Relaxed point defects in LiGaFe2Ir4 (P4/mmm)

Each is one defect in a periodic cell, named by the atoms that it adds and removes. Nearby atoms may have rearranged, and its site needn't be the most stable one. Unless it was free, the lattice is the bulk crystal's, which may come from another functional.

One Fe vacancy (Fe15Ga8Ir32Li8, net moment 65.8 μB), relaxed in r2SCAN:
63
Lattice="0 8.4409 -5.9421 8.4409 0 -5.9421 0 -8.4409 -5.9421" pbc="T T T"
Ir 6.344 0 -16.33
Fe 6.371 2.11 -14.855
Ir 6.344 0 -13.381
Li 4.222 -4.219 -11.872
Li 8.44 -4.219 -11.896
Ga 6.331 -2.11 -11.884
Li 4.222 -0.001 -11.896
Li 8.44 -0.001 -11.872
Ga 6.331 2.11 -11.884
Li 8.44 4.222 -11.872
Ir 4.227 -6.331 -10.38
Ir 2.11 -4.214 -10.38
Ir 6.344 -4.22 -10.388
Ir 0 -2.097 -10.388
Ir 4.221 -2.097 -10.388
Ir 2.11 0.05 -10.389
Ir 6.318 0 -10.388
Ir 0.05 2.11 -10.389
Ir 4.171 2.11 -10.389
Ir 8.434 2.11 -10.38
Ir 2.11 4.171 -10.389
Ir 6.318 4.221 -10.388
Ir 4.221 6.318 -10.388
Fe 4.229 -4.212 -8.913
Fe 2.11 -2.07 -8.913
Fe 6.331 -2.11 -8.913
Fe 0.038 0.038 -8.913
Fe 4.183 0.038 -8.913
Fe 8.433 -0.008 -8.913
Fe 6.29 2.11 -8.913
Fe 0.038 4.183 -8.913
Fe 4.183 4.183 -8.913
Fe 8.433 4.229 -8.913
Fe 2.11 6.29 -8.913
Fe 6.331 6.331 -8.913
Fe 4.229 8.433 -8.913
Ir 4.227 -6.331 -7.446
Ir 2.11 -4.214 -7.446
Ir 6.344 -4.22 -7.439
Ir 0 -2.097 -7.439
Ir 4.221 -2.097 -7.439
Ir 2.11 0.05 -7.437
Ir 6.318 0 -7.439
Ir 0.05 2.11 -7.437
Ir 4.171 2.11 -7.437
Ir 8.434 2.11 -7.446
Ir 2.11 4.171 -7.437
Ir 6.318 4.221 -7.439
Ir 4.221 6.318 -7.439
Li 4.222 -4.219 -5.954
Li 8.44 -0.001 -5.954
Ga 2.11 -6.331 -5.95
Ga 2.11 -2.11 -5.942
Ga 6.331 -2.11 -5.942
Li 4.222 -0.001 -5.93
Ga 2.11 2.11 -5.934
Ga 6.331 2.11 -5.942
Ga 2.11 6.331 -5.942
Ir 0 -2.123 -4.446
Ir 2.11 -0.006 -4.438
Fe 2.11 2.11 -2.971
Ir 0 -2.123 -1.497
Ir 2.11 -0.006 -1.504
